Relaxed surfaces of Ba5Sb3 (P63/mcm)

Miller indices refer to the conventional cell with roughly a = 10.1 Å, c = 7.9 Å. A slab's termination, or an adsorbate's site, needn't be the most stable one. Unless it was free, the lattice is the bulk crystal's, which may come from another functional.

A (0001) slab with N added as an adsorbate (10 Ba, 1 N and 6 Sb atoms, net moment 1 μB), relaxed in RPBE with the first 9 atoms held:
17
Lattice="10.1953 0 0 -5.0976 8.8294 0 0 0 23.8861" pbc="T T F"
Ba 0 5.886 6.801
Sb -1.732 3.539 8.679
Sb 2.899 5.56 8.679
Sb -1.167 8.559 8.679
Ba 7.473 0.184 8.938
Ba 1.521 2.266 8.938
Ba 6.299 6.379 8.938
Ba 5.098 2.943 10.693
Ba 0 5.886 10.693
Ba -1.231 2.424 12.281
Ba 3.652 6.217 12.499
Ba -2.143 8.699 12.45
Sb 6.438 0.181 12.612
Sb 1.9 3.169 12.59
Sb -3.115 5.431 12.558
N 3.929 3.683 12.871
Ba 5.433 3.039 14.572

A (0001) slab (20 Ba and 12 Sb atoms, net moment 3.5 μB), relaxed in r2SCAN+rVV10 with the first 16 atoms held:
32
Lattice="10.0516 0 0 -5.0258 8.705 0 0 0 29.3672" pbc="T T F"
Sb 3.924 0 11.776
Ba 7.48 0 11.776
Ba 1.286 2.227 11.776
Sb -1.962 3.399 11.776
Sb 3.064 5.306 11.776
Ba -3.74 6.478 11.776
Ba 5.026 2.902 13.715
Ba 0 5.803 13.715
Ba 2.571 0 15.653
Sb 6.127 0 15.653
Ba -1.286 2.227 15.653
Sb 1.962 3.399 15.653
Sb -3.064 5.306 15.653
Ba 3.74 6.478 15.653
Ba 5.026 2.902 17.591
Ba 0 5.803 17.591
Ba 3.09 0 7.824
Ba -1.545 2.676 7.824
Ba 3.481 6.029 7.824
Sb 6.535 0 8.303
Sb 1.758 3.046 8.303
Sb -3.267 5.659 8.303
Ba 5.026 2.902 9.734
Ba 0 5.803 9.734
Ba 7.443 0 19.259
Ba 1.304 2.259 19.259
Ba -3.722 6.446 19.259
Sb 3.989 0 19.727
Sb -1.994 3.455 19.727
Sb 3.031 5.25 19.727
Ba 5.026 2.902 21.657
Ba 0 5.803 21.657

A (0001) slab (20 Ba and 12 Sb atoms, net moment 2.4 μB), relaxed in r2SCAN+rVV10:
32
Lattice="10.0516 0 0 -5.0258 8.705 0 0 0 31.3054" pbc="T T F"
Ba 0 5.803 8.014
Sb -1.777 3.473 9.842
Sb 2.907 5.43 9.842
Sb -1.13 8.507 9.842
Ba 7.385 0.11 10.178
Ba 1.428 2.255 10.178
Ba 6.264 6.341 10.178
Ba 5.026 2.902 11.481
Ba 0 5.803 11.898
Sb 6.141 0.061 13.709
Sb 2.008 3.356 13.709
Sb 6.928 5.288 13.709
Ba -1.276 2.264 13.796
Ba 3.703 6.468 13.796
Ba -2.427 8.678 13.796
Ba 5.026 2.902 15.574
Ba 0 5.803 15.732
Ba 7.453 0.027 17.509
Ba 1.323 2.237 17.509
Ba 6.302 6.441 17.509
Sb -1.902 3.417 17.596
Sb 3.018 5.349 17.596
Sb -1.116 8.644 17.596
Ba 5.026 2.902 19.408
Ba 0 5.803 19.824
Ba -1.238 2.364 21.128
Ba 3.598 6.45 21.128
Ba -2.359 8.595 21.128
Sb 6.156 0.198 21.463
Sb 2.119 3.275 21.463
Sb 6.803 5.232 21.463
Ba 5.026 2.902 23.291

A (11-20) slab (30 Ba and 18 Sb atoms, net moment 6 μB), relaxed in r2SCAN+rVV10 with the first 20 atoms held:
48
Lattice="7.7527 0 0 0 17.41 0 0 0 30.8775" pbc="T T F"
Ba 0 2.902 12.926
Ba 3.876 2.902 12.926
Ba 0 14.508 12.926
Ba 3.876 14.508 12.926
Sb 1.938 0 14.027
Ba 5.815 6.478 14.212
Ba 5.815 10.932 14.212
Sb 1.938 5.306 14.888
Sb 1.938 12.104 14.888
Ba 5.815 0 15.38
Ba 1.938 8.705 15.497
Sb 5.815 3.399 15.989
Sb 5.815 14.011 15.989
Ba 1.938 2.227 16.666
Ba 1.938 15.183 16.666
Sb 5.815 8.705 16.85
Ba 0 5.803 17.952
Ba 3.876 5.803 17.952
Ba 0 11.607 17.952
Ba 3.876 11.607 17.952
Ba 3.583 5.57 8.217
Ba 3.583 11.84 8.217
Sb 2.521 8.705 9.011
Ba 6.386 2.55 9.173
Ba 6.386 14.86 9.173
Sb 1.915 3.272 9.951
Sb 1.915 14.137 9.951
Ba 5.813 8.705 10.28
Ba 2.343 0 10.517
Sb 5.737 5.333 11.005
Sb 5.737 12.077 11.005
Sb 5.899 0 11.538
Ba 1.744 6.45 11.561
Ba 1.744 10.96 11.561
Ba 5.62 2.255 19.317
Sb 2.023 8.705 19.339
Ba 5.62 15.155 19.317
Sb 1.861 3.372 19.872
Sb 1.861 14.038 19.872
Ba 6.219 8.705 20.361
Ba 1.937 0 20.598
Sb 5.792 5.433 20.927
Sb 5.792 11.977 20.927
Ba 2.51 6.155 21.704
Ba 2.51 11.255 21.704
Sb 6.398 0 21.866
Ba 7.459 3.135 22.661
Ba 7.459 14.275 22.661

A (10-12) slab (30 Ba and 18 Sb atoms, net moment 5.9 μB), relaxed in r2SCAN+rVV10 with the first 16 atoms held:
48
Lattice="10.0516 0 0 0 19.0581 0 0 0 25.6473" pbc="T T F"
Sb 1.962 3.893 11.441
Sb 3.064 13.422 11.441
Ba 8.766 2.823 11.918
Ba 6.312 12.352 11.918
Ba 0 6.878 12.233
Ba 5.026 16.407 12.233
Ba 2.571 0.788 12.824
Sb 6.127 0.788 12.824
Ba 2.454 10.317 12.824
Sb 8.95 10.317 12.824
Ba 5.026 4.228 13.414
Ba 0 13.757 13.414
Ba 6.312 8.283 13.73
Ba 8.766 17.812 13.73
Sb 3.064 7.213 14.206
Sb 1.962 16.742 14.206
Sb 8.429 2.229 8.319
Sb 6.648 11.759 8.319
Ba 9.716 5.299 8.531
Ba 5.362 14.828 8.531
Ba 1.532 1.45 8.724
Ba 3.494 10.979 8.724
Sb 1.065 8.656 9.37
Sb 3.96 18.185 9.37
Ba 5.323 2.684 9.54
Ba 9.754 12.213 9.54
Ba 7.671 8.896 9.645
Ba 7.407 18.425 9.645
Ba 3.667 6.749 10.488
Ba 1.358 16.278 10.488
Sb 6.953 5.714 10.717
Sb 8.124 15.243 10.717
Sb 8.124 5.392 14.931
Sb 6.953 14.921 14.931
Ba 1.358 4.357 15.159
Ba 3.667 13.886 15.159
Ba 7.407 2.21 16.003
Ba 7.671 11.739 16.003
Ba 9.754 8.422 16.107
Ba 5.323 17.951 16.107
Sb 3.96 2.45 16.277
Sb 1.065 11.979 16.277
Ba 1.532 0.127 16.923
Ba 3.494 9.656 16.923
Ba 5.362 5.807 17.116
Ba 9.716 15.336 17.116
Sb 6.648 8.876 17.328
Sb 8.429 18.406 17.328

A (11-21) slab (30 Ba and 18 Sb atoms, net moment 5.9 μB), relaxed in r2SCAN+rVV10 with the first 22 atoms held:
48
Lattice="12.6941 0 0 0.7552 12.6716 0 0 0 28.4271" pbc="T T F"
Ba 9.474 0.026 12.142
Ba 12.86 3.216 12.093
Ba 8.714 4.224 12.117
Ba 4.735 8.448 12.117
Ba 0.59 9.456 12.142
Ba 3.975 12.646 12.093
Ba 4.569 4.305 13.122
Sb 6.659 1.604 13.634
Sb 1.997 6.551 13.634
Sb 7.472 7.04 14.096
Ba 11.082 6.454 14.226
Ba 7.102 10.678 14.226
Sb 10.712 10.092 14.356
Sb 10.77 2.857 14.818
Sb 3.493 10.581 14.818
Ba 0.166 0.156 15.329
Ba 8.714 0.237 16.334
Ba 7.955 4.435 16.31
Ba 4.9 7.677 16.31
Ba 0.755 8.685 16.334
Ba 4.569 1.245 16.359
Ba 1.515 4.487 16.359
Ba 12.667 3.178 8.109
Ba 3.926 12.456 8.109
Ba 8.922 5.241 8.224
Ba 5.762 8.594 8.224
Ba 12.239 11.532 8.605
Sb 9.797 2.009 9.314
Sb 2.588 9.66 9.314
Sb 2.842 2.677 9.891
Ba 6.33 1.856 10.013
Ba 2.23 6.208 10.013
Sb 6.126 5.771 10.081
Sb 11.452 6.053 10.459
Sb 6.724 11.071 10.459
Ba 9.051 8.527 11.185
Ba 9.282 8.746 17.191
Sb 11.194 6.006 17.682
Sb 6.662 10.817 17.682
Sb 1.863 1.755 18.359
Ba 11.152 2.621 18.605
Ba 3.28 10.976 18.605
Sb 11.796 11.114 18.591
Sb 7.39 2.383 18.903
Sb 2.818 7.235 18.903
Ba 4.276 4.028 19.481
Ba 12.521 7.948 20.094
Ba 8.678 12.026 20.094

A (11-21) slab (30 Ba and 18 Sb atoms, net moment 4 μB), relaxed in r2SCAN+rVV10 with the first 22 atoms held:
48
Lattice="12.6941 0 0 0.7552 12.6716 0 0 0 28.4271" pbc="T T F"
Ba 9.474 0.026 12.142
Ba 12.86 3.216 12.093
Ba 8.714 4.224 12.117
Ba 4.735 8.448 12.117
Ba 0.59 9.456 12.142
Ba 3.975 12.646 12.093
Ba 4.569 4.305 13.122
Sb 6.659 1.604 13.634
Sb 1.997 6.551 13.634
Sb 7.472 7.04 14.096
Ba 11.082 6.454 14.226
Ba 7.102 10.678 14.226
Sb 10.712 10.092 14.356
Sb 10.77 2.857 14.818
Sb 3.493 10.581 14.818
Ba 0.166 0.156 15.329
Ba 8.714 0.237 16.334
Ba 7.955 4.435 16.31
Ba 4.9 7.677 16.31
Ba 0.755 8.685 16.334
Ba 4.569 1.245 16.359
Ba 1.515 4.487 16.359
Ba 12.658 3.199 8.088
Ba 3.946 12.446 8.088
Ba 8.922 5.248 8.234
Ba 5.769 8.594 8.234
Ba 12.349 11.635 8.696
Sb 9.804 2.038 9.338
Sb 2.618 9.665 9.338
Sb 2.827 2.664 9.871
Ba 6.33 1.862 10.019
Ba 2.235 6.208 10.019
Sb 6.121 5.767 10.084
Sb 11.456 6.066 10.463
Sb 6.737 11.075 10.463
Ba 9.065 8.54 11.198
Ba 9.281 8.744 17.187
Sb 11.192 6.006 17.682
Sb 6.661 10.815 17.682
Sb 1.862 1.754 18.358
Ba 11.153 2.62 18.608
Ba 3.279 10.978 18.608
Sb 11.797 11.115 18.591
Sb 7.389 2.382 18.902
Sb 2.817 7.234 18.902
Ba 4.274 4.027 19.485
Ba 12.52 7.941 20.094
Ba 8.672 12.026 20.094
